Relaxed crystal structures

HgS (F-43m), relaxed in HSEsol:
{"group": "F-43m", "cell": {"a": 5.848}, "sites": [["Hg", "4a", 0, 0, 0], ["S", "4c", 0.25, 0.25, 0.25]]}

Hg27S26Cl (F-43m), relaxed in HSEsol:
{"group": "F-43m", "cell": {"a": 17.622}, "sites": [["Hg", "4a", 0, 0, 0], ["Hg", "16e", 0.3434, 0.3434, 0.3434], ["Hg", "16e", 0.666, 0.666, 0.666], ["Hg", "24f", 0.3331, 0, 0], ["Hg", "48h", 0.1671, 0.1671, 0.9981], ["S", "16e", 0.5831, 0.5831, 0.5831], ["S", "16e", 0.9168, 0.9168, 0.9168], ["S", "24g", 0.5841, 0.25, 0.25], ["S", "48h", 0.083, 0.083, 0.2483], ["Cl", "4c", 0.25, 0.25, 0.25]]}

Hg27S26Br (F-43m), relaxed in HSEsol:
{"group": "F-43m", "cell": {"a": 17.64}, "sites": [["Hg", "4a", 0, 0, 0], ["Hg", "16e", 0.3452, 0.3452, 0.3452], ["Hg", "16e", 0.666, 0.666, 0.666], ["Hg", "24f", 0.3332, 0, 0], ["Hg", "48h", 0.1671, 0.1671, 0.998], ["S", "16e", 0.5831, 0.5831, 0.5831], ["S", "16e", 0.9168, 0.9168, 0.9168], ["S", "24g", 0.5842, 0.25, 0.25], ["S", "48h", 0.0826, 0.0826, 0.2483], ["Br", "4c", 0.25, 0.25, 0.25]]}

Hg27S26Cl (F-43m), relaxed in HSE06:
{"group": "F-43m", "cell": {"a": 17.844}, "sites": [["Hg", "4a", 0, 0, 0], ["Hg", "16e", 0.3438, 0.3438, 0.3438], ["Hg", "16e", 0.6659, 0.6659, 0.6659], ["Hg", "24f", 0.3331, 0, 0], ["Hg", "48h", 0.1671, 0.1671, 0.9981], ["S", "16e", 0.5831, 0.5831, 0.5831], ["S", "16e", 0.9168, 0.9168, 0.9168], ["S", "24g", 0.5841, 0.25, 0.25], ["S", "48h", 0.083, 0.083, 0.2485], ["Cl", "4c", 0.25, 0.25, 0.25]]}

Hg27S26Br (F-43m), relaxed in HSE06:
{"group": "F-43m", "cell": {"a": 17.862}, "sites": [["Hg", "4a", 0, 0, 0], ["Hg", "16e", 0.3455, 0.3455, 0.3455], ["Hg", "16e", 0.6659, 0.6659, 0.6659], ["Hg", "24f", 0.3332, 0, 0], ["Hg", "48h", 0.1671, 0.1671, 0.998], ["S", "16e", 0.5831, 0.5831, 0.5831], ["S", "16e", 0.9168, 0.9168, 0.9168], ["S", "24g", 0.5841, 0.25, 0.25], ["S", "48h", 0.0826, 0.0826, 0.2485], ["Br", "4c", 0.25, 0.25, 0.25]]}

Hg27OS26 (F-43m), relaxed in HSEsol:
{"group": "F-43m", "cell": {"a": 17.471}, "sites": [["Hg", "4a", 0, 0, 0], ["Hg", "16e", 0.3255, 0.3255, 0.3255], ["Hg", "16e", 0.6671, 0.6671, 0.6671], ["Hg", "24f", 0.3328, 0, 0], ["Hg", "48h", 0.1664, 0.1664, 0.0006], ["O", "4c", 0.25, 0.25, 0.25], ["S", "16e", 0.5835, 0.5835, 0.5835], ["S", "16e", 0.9166, 0.9166, 0.9166], ["S", "24g", 0.583, 0.25, 0.25], ["S", "48h", 0.0855, 0.0855, 0.251]]}

Hg27TeS26 (F-43m), relaxed in HSEsol:
{"group": "F-43m", "cell": {"a": 17.622}, "sites": [["Hg", "4a", 0, 0, 0], ["Hg", "16e", 0.3395, 0.3395, 0.3395], ["Hg", "16e", 0.6666, 0.6666, 0.6666], ["Hg", "24f", 0.3339, 0, 0], ["Hg", "48h", 0.1667, 0.1667, 0.9997], ["Te", "4c", 0.25, 0.25, 0.25], ["S", "16e", 0.5833, 0.5833, 0.5833], ["S", "16e", 0.9167, 0.9167, 0.9167], ["S", "24g", 0.5834, 0.25, 0.25], ["S", "48h", 0.0817, 0.0817, 0.2493]]}

Hg27SeS26 (F-43m), relaxed in HSEsol:
{"group": "F-43m", "cell": {"a": 17.579}, "sites": [["Hg", "4a", 0, 0, 0], ["Hg", "16e", 0.336, 0.336, 0.336], ["Hg", "16e", 0.6666, 0.6666, 0.6666], ["Hg", "24f", 0.3336, 0, 0], ["Hg", "48h", 0.1667, 0.1667, 0.9998], ["Se", "4c", 0.25, 0.25, 0.25], ["S", "16e", 0.5833, 0.5833, 0.5833], ["S", "16e", 0.9167, 0.9167, 0.9167], ["S", "24g", 0.5834, 0.25, 0.25], ["S", "48h", 0.0826, 0.0826, 0.2496]]}

Hg27AsS26 (F-43m), relaxed in HSEsol:
{"group": "F-43m", "cell": {"a": 17.568}, "sites": [["Hg", "4a", 0, 0, 0], ["Hg", "16e", 0.3326, 0.3326, 0.3326], ["Hg", "16e", 0.6669, 0.6669, 0.6669], ["Hg", "24f", 0.3336, 0, 0], ["Hg", "48h", 0.1665, 0.1665, 0.0007], ["As", "4c", 0.25, 0.25, 0.25], ["S", "16e", 0.5833, 0.5833, 0.5833], ["S", "16e", 0.9166, 0.9166, 0.9166], ["S", "24g", 0.583, 0.25, 0.25], ["S", "48h", 0.0825, 0.0825, 0.2504]]}

Hg27PS26 (F-43m), relaxed in HSEsol:
{"group": "F-43m", "cell": {"a": 17.542}, "sites": [["Hg", "4a", 0, 0, 0], ["Hg", "16e", 0.3297, 0.3297, 0.3297], ["Hg", "16e", 0.667, 0.667, 0.667], ["Hg", "24f", 0.3335, 0, 0], ["Hg", "48h", 0.1664, 0.1664, 0.0011], ["P", "4c", 0.25, 0.25, 0.25], ["S", "16e", 0.5834, 0.5834, 0.5834], ["S", "16e", 0.9166, 0.9166, 0.9166], ["S", "24g", 0.5829, 0.25, 0.25], ["S", "48h", 0.083, 0.083, 0.2509]]}

Hg27NS26 (F-43m), relaxed in HSEsol:
{"group": "F-43m", "cell": {"a": 17.449}, "sites": [["Hg", "4a", 0, 0, 0], ["Hg", "16e", 0.3217, 0.3217, 0.3217], ["Hg", "16e", 0.6671, 0.6671, 0.6671], ["Hg", "24f", 0.3322, 0, 0], ["Hg", "48h", 0.1662, 0.1662, 0.002], ["N", "4c", 0.25, 0.25, 0.25], ["S", "16e", 0.5834, 0.5834, 0.5834], ["S", "16e", 0.9165, 0.9165, 0.9165], ["S", "24g", 0.5826, 0.25, 0.25], ["S", "48h", 0.0853, 0.0853, 0.252]]}
